Relaxed crystal structures

Pt6CuGa (Fm-3m), relaxed in r2SCAN:
{"group": "Fm-3m", "cell": {"a": 7.777}, "sites": [["Pt", "24d", 0, 0.25, 0.25], ["Cu", "4a", 0, 0, 0], ["Ga", "4b", 0.5, 0.5, 0.5]]}

PtGaSi (R-3m), relaxed in r2SCAN:
{"group": "R-3m", "cell": {"a": 4.096, "c": 20.612}, "sites": [["Pt", "3a", 0, 0, 0], ["Pt", "3b", 0, 0, 0.5], ["Ga", "6c", 0, 0, 0.1231], ["Si", "6c", 0, 0, 0.3777]]}

Pt3Ga2GeSi3 (Imm2), relaxed in r2SCAN:
{"group": "Imm2", "cell": {"a": 4.131, "b": 12.453, "c": 5.845}, "sites": [["Pt", "2b", 0, 0.5, 0.253], ["Pt", "4d", 0, 0.1654, 0.2459], ["Ge", "2a", 0, 0, -0.0006], ["Ga", "4d", 0, 0.3344, -0.0006], ["Si", "2a", 0, 0, 0.5014], ["Si", "4d", 0, 0.3287, 0.4963]]}

Pt3Ga2GeSi3 (Pmmn), relaxed in r2SCAN:
{"group": "Pmmn", "origin": 2, "cell": {"a": 4.133, "b": 12.388, "c": 5.862}, "sites": [["Pt", "2a", 0.25, 0.25, 0.2681], ["Pt", "4e", 0.25, 0.5847, 0.2783], ["Ge", "2b", 0.25, 0.75, 0.0038], ["Ga", "4e", 0.25, 0.0796, -0.0024], ["Si", "2b", 0.25, 0.75, 0.507], ["Si", "4e", 0.25, 0.0834, 0.4967]]}

Pt3Ga2GeSi3 (Pcca), relaxed in r2SCAN:
{"group": "Pcca", "cell": {"a": 5.917, "b": 16.758, "c": 5.916}, "sites": [["Pt", "4c", 0, 0.0934, 0.25], ["Pt", "4c", 0, 0.752, 0.25], ["Pt", "4c", 0, 0.5766, 0.25], ["Ge", "4d", 0.25, 0, 0.0002], ["Si", "4e", 0.25, 0.5, -0.0018], ["Si", "8f", 0.251, 0.1739, -0.001], ["Ga", "8f", 0.6503, 0.3371, 0.5996]]}

Pt3Ga2Si4 (I4/mmm), relaxed in r2SCAN:
{"group": "I4/mmm", "cell": {"a": 4.108, "c": 17.45}, "sites": [["Pt", "2a", 0, 0, 0], ["Pt", "4e", 0, 0, 0.3436], ["Ga", "4d", 0, 0.5, 0.25], ["Si", "8g", 0, 0.5, 0.0814]]}

Pt3Ga2Si4 (Pmmn), relaxed in r2SCAN:
{"group": "Pmmn", "origin": 2, "cell": {"a": 4.103, "b": 12.35, "c": 5.796}, "sites": [["Pt", "2a", 0.25, 0.25, 0.2496], ["Pt", "4e", 0.25, 0.5882, 0.2754], ["Si", "2b", 0.25, 0.75, 0.0104], ["Ga", "4e", 0.25, 0.0789, -0.0037], ["Si", "2b", 0.25, 0.75, 0.5156], ["Si", "4e", 0.25, 0.0843, 0.4919]]}
